Relaxed surfaces of ZnCdNi6B4 (P6422)

Miller indices refer to the conventional cell with roughly a = 4.8 Å, c = 17.4 Å. A slab's termination, or an adsorbate's site, needn't be the most stable one. Unless it was free, the lattice is the bulk crystal's, which may come from another functional.

A (10-10) slab (48 B, 12 Cd, 72 Ni and 12 Zn atoms), relaxed in r2SCAN with the first 72 atoms held:
144
Lattice="9.7371 0 0 0 17.2672 0 0 0 21.8856" pbc="T T F"
Cd 4.781 2.826 5.563
Cd 9.649 2.826 5.563
Cd 0.088 8.685 5.563
Cd 4.956 8.685 5.563
Cd 0 14.389 5.761
Cd 4.869 14.389 5.761
Ni 2.313 4.038 5.946
Ni 7.182 4.038 5.946
Ni 2.556 7.473 5.946
Ni 7.424 7.473 5.946
Ni 2.404 1.431 6.019
Ni 7.272 1.431 6.019
Ni 2.465 10.08 6.019
Ni 7.334 10.08 6.019
Zn 4.845 11.516 5.979
Zn 9.714 11.516 5.979
Ni 2.35 12.659 5.958
Ni 7.219 12.659 5.958
Ni 2.518 16.119 5.958
Ni 7.387 16.119 5.958
Zn 0.024 17.262 5.979
Zn 4.892 17.262 5.979
Zn 0 5.756 6.115
Zn 4.869 5.756 6.115
B 2.434 5.756 6.866
B 7.303 5.756 6.866
B 2.434 14.389 6.888
B 7.303 14.389 6.888
B 1.994 2.877 7.475
B 6.863 2.877 7.475
B 2.874 8.635 7.475
B 7.743 8.635 7.475
B 2.003 11.513 7.502
B 6.872 11.513 7.502
B 2.865 17.265 7.502
B 7.734 17.265 7.502
Ni 1.217 1.051 8.048
Ni 6.086 1.051 8.048
Ni 3.651 1.807 8.048
Ni 8.52 1.807 8.048
Ni 3.651 4.334 8.048
Ni 8.52 4.334 8.048
Ni 1.217 4.705 8.048
Ni 6.086 4.705 8.048
Ni 3.651 6.807 8.048
Ni 8.52 6.807 8.048
Ni 1.217 7.177 8.048
Ni 6.086 7.177 8.048
Ni 1.217 9.704 8.048
Ni 6.086 9.704 8.048
Ni 3.651 10.46 8.048
Ni 8.52 10.46 8.048
Ni 3.651 12.933 8.048
Ni 8.52 12.933 8.048
Ni 1.217 13.319 8.048
Ni 6.086 13.319 8.048
Ni 3.651 15.46 8.048
Ni 8.52 15.46 8.048
Ni 1.217 15.846 8.048
Ni 6.086 15.846 8.048
B 4.454 0 8.512
B 9.323 0 8.512
B 0.403 2.878 8.518
B 5.271 2.878 8.518
B 4.466 8.634 8.518
B 9.335 8.634 8.518
B 0.414 11.511 8.512
B 5.283 11.511 8.512
B 0 5.756 9.229
B 4.869 5.756 9.229
B 0 14.389 9.216
B 4.869 14.389 9.216
Zn 2.474 0.008 9.999
Zn 7.343 0.007 9.999
Zn 2.395 11.505 9.999
Zn 7.263 11.505 9.999
Cd 2.443 2.858 10.092
Cd 7.312 2.856 10.092
Zn 2.434 5.757 10.117
Zn 7.303 5.756 10.116
Cd 2.426 8.656 10.092
Cd 7.293 8.656 10.092
Cd 2.434 14.391 10.142
Cd 7.303 14.39 10.141
Ni 0.012 1.419 10.17
Ni 4.88 1.419 10.17
Ni 0.011 3.921 10.165
Ni 4.88 3.921 10.165
Ni 4.857 7.591 10.165
Ni 9.726 7.591 10.165
Ni 4.856 10.092 10.17
Ni 9.726 10.092 10.17
Ni 0 12.541 10.166
Ni 4.868 12.54 10.166
Ni 0 16.238 10.166
Ni 4.869 16.238 10.166
B 0 5.756 11.03
B 4.869 5.756 11.03
B 0 14.389 11.035
B 4.869 14.389 11.035
B 0.291 0.005 11.917
B 5.16 0.005 11.917
B 4.577 11.507 11.917
B 9.446 11.507 11.917
B 4.542 2.89 11.954
B 9.411 2.89 11.955
B 0.327 8.622 11.954
B 5.194 8.622 11.955
Ni 3.563 1.106 12.226
Ni 8.431 1.106 12.225
Ni 1.355 4.291 12.219
Ni 6.223 4.29 12.218
Ni 3.514 7.221 12.219
Ni 8.382 7.221 12.218
Ni 1.305 10.406 12.226
Ni 6.174 10.406 12.226
Ni 1.394 12.893 12.188
Ni 6.263 12.893 12.188
Ni 3.474 15.886 12.188
Ni 8.343 15.886 12.188
Ni 1.25 1.779 12.301
Ni 6.118 1.779 12.3
Ni 3.786 4.701 12.263
Ni 8.655 4.701 12.263
Ni 1.082 6.81 12.263
Ni 5.951 6.81 12.263
Ni 3.618 9.733 12.302
Ni 8.487 9.733 12.301
Ni 3.835 13.337 12.314
Ni 8.704 13.337 12.314
Ni 1.033 15.442 12.314
Ni 5.901 15.442 12.314
B 2.874 11.578 12.409
B 7.743 11.578 12.409
B 1.994 17.2 12.409
B 6.863 17.201 12.409
B 2.841 2.947 12.528
B 7.709 2.947 12.528
B 2.028 8.564 12.528
B 6.896 8.565 12.528
B 2.434 5.756 12.938
B 7.303 5.756 12.94
B 2.434 14.389 12.922
B 7.303 14.389 12.922
